Relaxed crystal structures

Na2LiAlH6 (P21/c), relaxed in r2SCAN:
{"group": "P2_1/n", "cell": {"a": 5.153, "b": 5.165, "c": 7.303, "beta": 89.96}, "sites": [["Al", "2a", 0, 0, 0], ["Li", "2d", 0, 0, 0.5], ["Na", "4e", 0.5023, 0.9826, 0.2502], ["H", "4e", 0.0544, 0.0098, 0.2359], ["H", "4e", 0.7339, 0.2058, 0.0276], ["H", "4e", 0.2038, 0.2672, 0.9715]]}

NaLi2AlH6 (P21/c), relaxed in r2SCAN:
{"group": "P2_1/n", "cell": {"a": 4.821, "b": 5.158, "c": 7.596, "beta": 90.03}, "sites": [["Al", "2a", 0, 0, 0], ["Na", "2d", 0, 0, 0.5], ["Li", "4e", 0.5007, 0.9856, 0.2028], ["H", "4e", 0.1413, 0.1748, 0.1789], ["H", "4e", 0.6895, 0.1505, 0.0112], ["H", "4e", 0.1461, 0.2334, 0.8547]]}

NaLi2AlH6 (Pc), relaxed in r2SCAN:
{"group": "Pc", "cell": {"a": 4.814, "b": 5.144, "c": 9.019, "beta": 121.9}, "sites": [["Na", "2a", 0, 0.2393, 0], ["Li", "2a", 0.1462, 0.2651, 0.6742], ["Li", "2a", 0.7477, 0.239, 0.2702], ["Al", "2a", 0.4419, 0.2495, 0.467], ["H", "2a", 0.1213, 0.4027, 0.4572], ["H", "2a", 0.1444, 0.0225, 0.3174], ["H", "2a", 0.4047, 0.4255, 0.2891], ["H", "2a", 0.4686, 0.0644, 0.6389], ["H", "2a", 0.7327, 0.4806, 0.6126], ["H", "2a", 0.7598, 0.097, 0.4748]]}

NaLi2AlH6 (R3), relaxed in r2SCAN:
{"group": "R3", "cell": {"a": 5.052, "c": 12.491}, "sites": [["Al", "3a", 0, 0, 0], ["Na", "3a", 0, 0, 0.2525], ["Li", "3a", 0, 0, 0.5002], ["Li", "3a", 0, 0, 0.7895], ["H", "9b", 0.0508, 0.3098, 0.0768], ["H", "9b", 0.2982, 0.2249, 0.9117]]}

NaLi2AlH6 (P21), relaxed in r2SCAN:
{"group": "P2_1", "cell": {"a": 4.916, "b": 5.107, "c": 7.208, "beta": 90.12}, "sites": [["Al", "2a", 0.7389, 0, 0.7363], ["Li", "2a", 0.7487, 0.0085, 0.2646], ["Na", "2a", 0.2611, 0.9649, 0.003], ["Li", "2a", 0.2437, 0.0639, 0.517], ["H", "2a", 0.8215, 0.0287, 0.9736], ["H", "2a", 0.6339, 0.953, 0.5093], ["H", "2a", 0.4495, 0.1864, 0.7749], ["H", "2a", 0.0306, 0.8169, 0.6916], ["H", "2a", 0.9227, 0.2854, 0.6813], ["H", "2a", 0.5575, 0.7191, 0.7906]]}

NaLi2AlH6 (P1), relaxed in r2SCAN:
{"group": "P1", "cell": {"a": 5.94, "b": 5.861, "c": 5.667, "alpha": 92.53, "beta": 89.88, "gamma": 90.85}, "sites": [["Al", "1a", 0, 0, 0], ["Al", "1a", 0.5408, 0.5173, 0.5009], ["Na", "1a", 0.2741, 0.558, 0.0542], ["Na", "1a", 0.0916, 0.2569, 0.5428], ["Li", "1a", 0.5874, 0.0765, 0.2472], ["Li", "1a", 0.7736, 0.4729, 0.9335], ["Li", "1a", 0.9373, 0.7687, 0.4379], ["Li", "1a", 0.4698, 0.9429, 0.7495], ["H", "1a", 0.9145, 0.0639, 0.287], ["H", "1a", 0.2879, 0.978, 0.084], ["H", "1a", 0.0418, 0.2857, 0.9395], ["H", "1a", 0.0863, 0.9178, 0.7143], ["H", "1a", 0.7188, 0.0352, 0.9274], ["H", "1a", 0.9483, 0.7168, 0.0758], ["H", "1a", 0.5913, 0.4117, 0.2117], ["H", "1a", 0.2615, 0.5661, 0.4357], ["H", "1a", 0.4732, 0.2315, 0.5685], ["H", "1a", 0.5048, 0.6174, 0.7903], ["H", "1a", 0.8193, 0.4924, 0.5812], ["H", "1a", 0.6072, 0.8009, 0.4379]]}

NaLi2AlH6 (C2/c), relaxed in r2SCAN:
{"group": "C2/c", "cell": {"a": 7.273, "b": 6.902, "c": 7.224, "beta": 90.22}, "sites": [["Na", "4e", 0, 0.5144, 0.25], ["Li", "4c", 0.25, 0.25, 0], ["Li", "4e", 0, 0.0216, 0.25], ["Al", "4d", 0.25, 0.25, 0.5], ["H", "8f", 0.0219, 0.1881, 0.561], ["H", "8f", 0.1883, 0.4883, 0.4967], ["H", "8f", 0.1897, 0.2232, 0.265]]}

NaLi2AlH6 (R3), relaxed in r2SCAN:
{"group": "R3", "cell": {"a": 4.984, "c": 25.485}, "sites": [["Al", "3a", 0, 0, 0], ["Al", "3a", 0, 0, 0.498], ["Li", "3a", 0, 0, 0.1444], ["Li", "3a", 0, 0, 0.2497], ["Na", "3a", 0, 0, 0.3788], ["Na", "3a", 0, 0, 0.6269], ["Li", "3a", 0, 0, 0.7541], ["Li", "3a", 0, 0, 0.8952], ["H", "9b", 0.8916, 0.6719, 0.0355], ["H", "9b", 0.6906, 0.7903, 0.956], ["H", "9b", 0.9616, 0.6893, 0.537], ["H", "9b", 0.7056, 0.7244, 0.4584]]}

NaLi2AlH6 (R-3), relaxed in r2SCAN:
{"group": "R-3", "cell": {"a": 5.024, "c": 24.996}, "sites": [["Al", "3a", 0, 0, 0], ["Al", "3b", 0, 0, 0.5], ["Li", "6c", 0, 0, 0.1079], ["Li", "6c", 0, 0, 0.2419], ["Na", "6c", 0, 0, 0.3766], ["H", "18f", 0.6851, 0.788, 0.9589], ["H", "18f", 0.7088, 0.7255, 0.4591]]}

NaLi2AlH6 (R3), relaxed in r2SCAN:
{"group": "R3", "cell": {"a": 4.934, "c": 13.475}, "sites": [["Al", "3a", 0, 0, 0], ["Na", "3a", 0, 0, 0.5275], ["Li", "3a", 0, 0, 0.3119], ["Li", "3a", 0, 0, 0.8004], ["H", "9b", 1.0046, 0.3055, 0.0675], ["H", "9b", 0.0433, 0.7508, 0.9173]]}

NaLi2AlH6 (P-1), relaxed in r2SCAN:
{"group": "P-1", "cell": {"a": 5.524, "b": 5.888, "c": 6.085, "alpha": 89.29, "beta": 85.5, "gamma": 92.1}, "sites": [["Al", "1d", 0.5, 0, 0], ["Al", "1g", 0, 0.5, 0.5], ["Na", "2i", 0.963, 0.0632, 0.2459], ["Li", "2i", 0.2547, 0.5611, 0.0743], ["Li", "2i", 0.4436, 0.2435, 0.5097], ["H", "2i", 0.2166, 0.8766, 0.0541], ["H", "2i", 0.5388, 0.0203, 0.2882], ["H", "2i", 0.3912, 0.2754, 1.0021], ["H", "2i", 0.1008, 0.2269, 0.5286], ["H", "2i", 0.6984, 0.4276, 0.6001], ["H", "2i", 0.9421, 0.4466, 0.2267]]}

NaLi2AlH6 (R-3), relaxed in r2SCAN:
{"group": "R-3", "cell": {"a": 4.891, "c": 27.468}, "sites": [["Al", "6c", 0, 0, 0.0762], ["Na", "6c", 0, 0, 0.1869], ["Li", "6c", 0, 0, 0.3187], ["Li", "6c", 0, 0, 0.4179], ["H", "18f", 0.041, 0.2982, 0.1156], ["H", "18f", 0.2977, 0.3136, 0.0421]]}

NaLi2AlH6 (P-3), relaxed in r2SCAN:
{"group": "P-3", "cell": {"a": 4.962, "c": 9.21}, "sites": [["Al", "2d", "2/3", "1/3", 0.2433], ["Na", "2d", "2/3", "1/3", 0.5723], ["Li", "2d", "1/3", "2/3", 0.0405], ["Li", "2c", 0, 0, 0.2317], ["H", "6g", 0.7263, 0.6415, 0.3514], ["H", "6g", 0.9577, 0.6106, 0.1287]]}

Li2BeAlH6 (P-3), relaxed in r2SCAN:
{"group": "P-3", "cell": {"a": 4.616, "c": 10.213}, "sites": [["Al", "2d", "2/3", "1/3", 0.2303], ["Be", "2c", 0, 0, 0.3982], ["Li", "2d", "1/3", "2/3", 0.0263], ["Li", "2c", 0, 0, 0.1689], ["H", "6g", 0.752, 0.6883, 0.3176], ["H", "6g", 0.9641, 0.607, 0.1161]]}

NaLi2AlH6 (P-3), relaxed in PBEsol:
{"group": "P-3", "cell": {"a": 4.943, "c": 9.17}, "sites": [["Al", "2d", "2/3", "1/3", 0.2436], ["Na", "2d", "2/3", "1/3", 0.5758], ["Li", "2d", "1/3", "2/3", 0.0391], ["Li", "2c", 0, 0, 0.2274], ["H", "6g", 0.732, 0.6471, 0.3521], ["H", "6g", 0.9599, 0.6128, 0.1266]]}

Na2LiAlH6 (P21/c), relaxed in PBEsol:
{"group": "P2_1/n", "cell": {"a": 5.148, "b": 5.159, "c": 7.295, "beta": 89.96}, "sites": [["Al", "2a", 0, 0, 0], ["Li", "2d", 0, 0, 0.5], ["Na", "4e", 0.5024, 0.9836, 0.2502], ["H", "4e", 0.0557, 0.0097, 0.2378], ["H", "4e", 0.7327, 0.2086, 0.0283], ["H", "4e", 0.2065, 0.2686, 0.9708]]}
